Relaxed structures from a DFT study of HN(CH3)2 adsorbed on Al-terminated θ-CuAl2(001)

They can include metastable forms and reference structures, such as a clean host or a free molecule. Learned potentials proposed many of the starting structures, and made any amorphous part.

A slab (Al64C2Cu24H7N), relaxed in rev-vdW-DF2 with the first 48 atoms held:
98
Lattice="12.0884 0 0 0 12.0884 0 0 0 25" pbc="T T F"
Al 3.979 0.957 6
Al 10.023 0.957 6
Al 0.957 2.065 6
Al 7.001 2.065 6
Al 5.088 3.979 6
Al 11.132 3.979 6
Al 2.065 5.088 6
Al 8.11 5.088 6
Al 3.979 7.001 6
Al 10.023 7.001 6
Al 0.957 8.11 6
Al 7.001 8.11 6
Al 5.088 10.023 6
Al 11.132 10.023 6
Al 2.065 11.132 6
Al 8.11 11.132 6
Cu 0 0 7.218
Cu 6.044 0 7.218
Cu 3.022 3.022 7.218
Cu 9.066 3.022 7.218
Cu 0 6.044 7.218
Cu 6.044 6.044 7.218
Cu 3.022 9.066 7.218
Cu 9.066 9.066 7.218
Al 2.065 0.957 8.435
Al 8.11 0.957 8.435
Al 5.088 2.065 8.435
Al 11.132 2.065 8.435
Al 0.957 3.979 8.435
Al 7.001 3.979 8.435
Al 3.979 5.088 8.435
Al 10.023 5.088 8.435
Al 2.065 7.001 8.435
Al 8.11 7.001 8.435
Al 5.088 8.11 8.435
Al 11.132 8.11 8.435
Al 0.957 10.023 8.435
Al 7.001 10.023 8.435
Al 3.979 11.132 8.435
Al 10.023 11.132 8.435
Cu 0 0 9.653
Cu 6.044 0 9.653
Cu 3.022 3.022 9.653
Cu 9.066 3.022 9.653
Cu 0 6.044 9.653
Cu 6.044 6.044 9.653
Cu 3.022 9.066 9.653
Cu 9.066 9.066 9.653
Al 3.983 0.962 10.839
Al 10.011 0.961 10.823
Al 0.953 2.077 10.816
Al 6.99 2.087 10.803
Al 5.109 3.968 10.803
Al 11.145 3.967 10.809
Al 2.089 5.102 10.81
Al 3.983 6.989 10.823
Al 10.004 6.982 10.807
Al 0.95 8.124 10.818
Al 6.989 8.123 10.809
Al 5.099 10.019 10.816
Al 11.146 10.017 10.818
Al 2.086 11.152 10.813
Al 8.124 11.155 10.81
Al 8.099 5.077 10.87
Cu 0.002 0.005 12.122
Cu 6.04 0.009 12.12
Cu 3.031 3.018 12.12
Cu 0.029 6.056 12.112
Cu 3.027 9.069 12.122
Cu 9.078 9.095 12.112
Cu 9.051 3.051 12.15
Cu 6.074 6.029 12.15
Al 2.096 0.927 13.107
Al 8.123 0.945 13.086
Al 11.17 2.105 13.097
Al 5.196 2.174 13.069
Al 0.941 3.959 13.098
Al 3.966 5.101 13.086
Al 10.046 5.151 13.079
Al 2.122 6.968 13.101
Al 8.174 7.024 13.079
Al 5.127 8.148 13.096
Al 11.162 8.14 13.1
Al 0.93 9.996 13.099
Al 6.981 10.007 13.098
Al 3.949 11.162 13.107
Al 9.99 11.189 13.101
Al 7.048 4.026 13.331
H 8.16 5.137 15.287
N 7.428 4.407 15.355
H 8.916 2.919 15.574
H 5.942 5.896 15.57
H 7.267 2.423 16.056
C 7.996 3.246 16.078
H 5.443 4.249 16.054
C 6.267 4.977 16.076
H 8.219 3.508 17.124
H 6.529 5.201 17.122

A slab (Al64C2Cu24H7N), relaxed in rev-vdW-DF2 with the first 48 atoms held:
98
Lattice="12.0884 0 0 0 12.0884 0 0 0 25" pbc="T T F"
Al 3.979 0.957 6
Al 10.023 0.957 6
Al 0.957 2.065 6
Al 7.001 2.065 6
Al 5.088 3.979 6
Al 11.132 3.979 6
Al 2.065 5.088 6
Al 8.11 5.088 6
Al 3.979 7.001 6
Al 10.023 7.001 6
Al 0.957 8.11 6
Al 7.001 8.11 6
Al 5.088 10.023 6
Al 11.132 10.023 6
Al 2.065 11.132 6
Al 8.11 11.132 6
Cu 0 0 7.218
Cu 6.044 0 7.218
Cu 3.022 3.022 7.218
Cu 9.066 3.022 7.218
Cu 0 6.044 7.218
Cu 6.044 6.044 7.218
Cu 3.022 9.066 7.218
Cu 9.066 9.066 7.218
Al 2.065 0.957 8.435
Al 8.11 0.957 8.435
Al 5.088 2.065 8.435
Al 11.132 2.065 8.435
Al 0.957 3.979 8.435
Al 7.001 3.979 8.435
Al 3.979 5.088 8.435
Al 10.023 5.088 8.435
Al 2.065 7.001 8.435
Al 8.11 7.001 8.435
Al 5.088 8.11 8.435
Al 11.132 8.11 8.435
Al 0.957 10.023 8.435
Al 7.001 10.023 8.435
Al 3.979 11.132 8.435
Al 10.023 11.132 8.435
Cu 0 0 9.653
Cu 6.044 0 9.653
Cu 3.022 3.022 9.653
Cu 9.066 3.022 9.653
Cu 0 6.044 9.653
Cu 6.044 6.044 9.653
Cu 3.022 9.066 9.653
Cu 9.066 9.066 9.653
Al 10.011 0.948 10.819
Al 3.972 0.958 10.816
Al 0.949 2.091 10.815
Al 6.982 2.084 10.811
Al 5.083 3.983 10.85
Al 11.147 3.98 10.823
Al 2.07 5.111 10.795
Al 8.109 5.094 10.816
Al 3.955 6.996 10.795
Al 10.001 6.984 10.806
Al 0.958 8.108 10.828
Al 6.976 8.117 10.815
Al 5.087 10.008 10.823
Al 11.144 10.01 10.806
Al 8.119 11.144 10.82
Al 2.082 11.155 10.805
Cu 12.085 0.029 12.12
Cu 3.033 3.045 12.125
Cu 9.07 3.021 12.121
Cu 6.022 6.034 12.125
Cu 0.006 6.07 12.142
Cu 2.996 9.062 12.141
Cu 9.038 9.07 12.12
Cu 6.046 12.085 12.121
Al 3.801 5.265 13.044
Al 8.14 0.926 13.1
Al 2.097 0.951 13.101
Al 5.122 2.09 13.112
Al 11.183 2.134 13.094
Al 6.976 3.945 13.111
Al 0.962 3.99 13.112
Al 9.981 5.12 13.094
Al 8.116 6.968 13.101
Al 5.074 8.103 13.114
Al 11.125 8.17 13.057
Al 0.894 10.028 13.053
Al 6.931 9.97 13.093
Al 3.946 11.175 13.093
Al 9.997 11.158 13.104
Al 1.905 7.164 13.36
N 1.828 7.249 15.475
H 2.561 6.538 15.625
H 3.236 8.823 15.647
H 0.301 5.791 15.657
H 11.867 7.479 15.914
H 1.534 9.29 15.917
C 0.582 6.754 16.106
C 2.286 8.511 16.103
H 0.715 6.636 17.193
H 2.417 8.381 17.189

A slab (Al64C2Cu24H7N), relaxed in rev-vdW-DF2 with the first 48 atoms held:
98
Lattice="12.0884 0 0 0 12.0884 0 0 0 25" pbc="T T F"
Al 3.979 0.957 6
Al 10.023 0.957 6
Al 0.957 2.065 6
Al 7.001 2.065 6
Al 5.088 3.979 6
Al 11.132 3.979 6
Al 2.065 5.088 6
Al 8.11 5.088 6
Al 3.979 7.001 6
Al 10.023 7.001 6
Al 0.957 8.11 6
Al 7.001 8.11 6
Al 5.088 10.023 6
Al 11.132 10.023 6
Al 2.065 11.132 6
Al 8.11 11.132 6
Cu 0 0 7.218
Cu 6.044 0 7.218
Cu 3.022 3.022 7.218
Cu 9.066 3.022 7.218
Cu 0 6.044 7.218
Cu 6.044 6.044 7.218
Cu 3.022 9.066 7.218
Cu 9.066 9.066 7.218
Al 2.065 0.957 8.435
Al 8.11 0.957 8.435
Al 5.088 2.065 8.435
Al 11.132 2.065 8.435
Al 0.957 3.979 8.435
Al 7.001 3.979 8.435
Al 3.979 5.088 8.435
Al 10.023 5.088 8.435
Al 2.065 7.001 8.435
Al 8.11 7.001 8.435
Al 5.088 8.11 8.435
Al 11.132 8.11 8.435
Al 0.957 10.023 8.435
Al 7.001 10.023 8.435
Al 3.979 11.132 8.435
Al 10.023 11.132 8.435
Cu 0 0 9.653
Cu 6.044 0 9.653
Cu 3.022 3.022 9.653
Cu 9.066 3.022 9.653
Cu 0 6.044 9.653
Cu 6.044 6.044 9.653
Cu 3.022 9.066 9.653
Cu 9.066 9.066 9.653
Al 10.011 0.948 10.819
Al 3.972 0.958 10.816
Al 0.949 2.09 10.815
Al 6.982 2.084 10.811
Al 5.084 3.983 10.849
Al 11.147 3.979 10.822
Al 2.071 5.111 10.795
Al 8.109 5.095 10.816
Al 3.956 6.996 10.795
Al 10.001 6.985 10.806
Al 0.958 8.107 10.828
Al 6.976 8.117 10.816
Al 5.087 10.008 10.823
Al 11.144 10.009 10.806
Al 8.119 11.143 10.82
Al 2.082 11.154 10.805
Cu 12.085 0.028 12.12
Cu 3.033 3.045 12.125
Cu 9.07 3.021 12.121
Cu 6.022 6.034 12.124
Cu 0.006 6.069 12.141
Cu 2.996 9.061 12.142
Cu 9.038 9.07 12.12
Cu 6.046 12.085 12.121
Al 3.804 5.263 13.044
Al 8.14 0.927 13.1
Al 2.098 0.95 13.1
Al 5.122 2.09 13.112
Al 11.183 2.133 13.095
Al 6.976 3.945 13.111
Al 0.962 3.988 13.11
Al 9.982 5.12 13.094
Al 8.117 6.968 13.1
Al 5.074 8.102 13.115
Al 11.125 8.168 13.058
Al 0.892 10.027 13.052
Al 6.93 9.969 13.093
Al 3.947 11.174 13.094
Al 9.997 11.158 13.104
Al 1.907 7.16 13.358
N 1.83 7.242 15.473
H 2.575 6.546 15.624
H 3.21 8.841 15.649
H 0.33 5.757 15.655
H 11.864 7.435 15.91
H 1.499 9.278 15.917
C 0.593 6.725 16.103
C 2.265 8.512 16.103
H 0.727 6.61 17.191
H 2.396 8.384 17.19
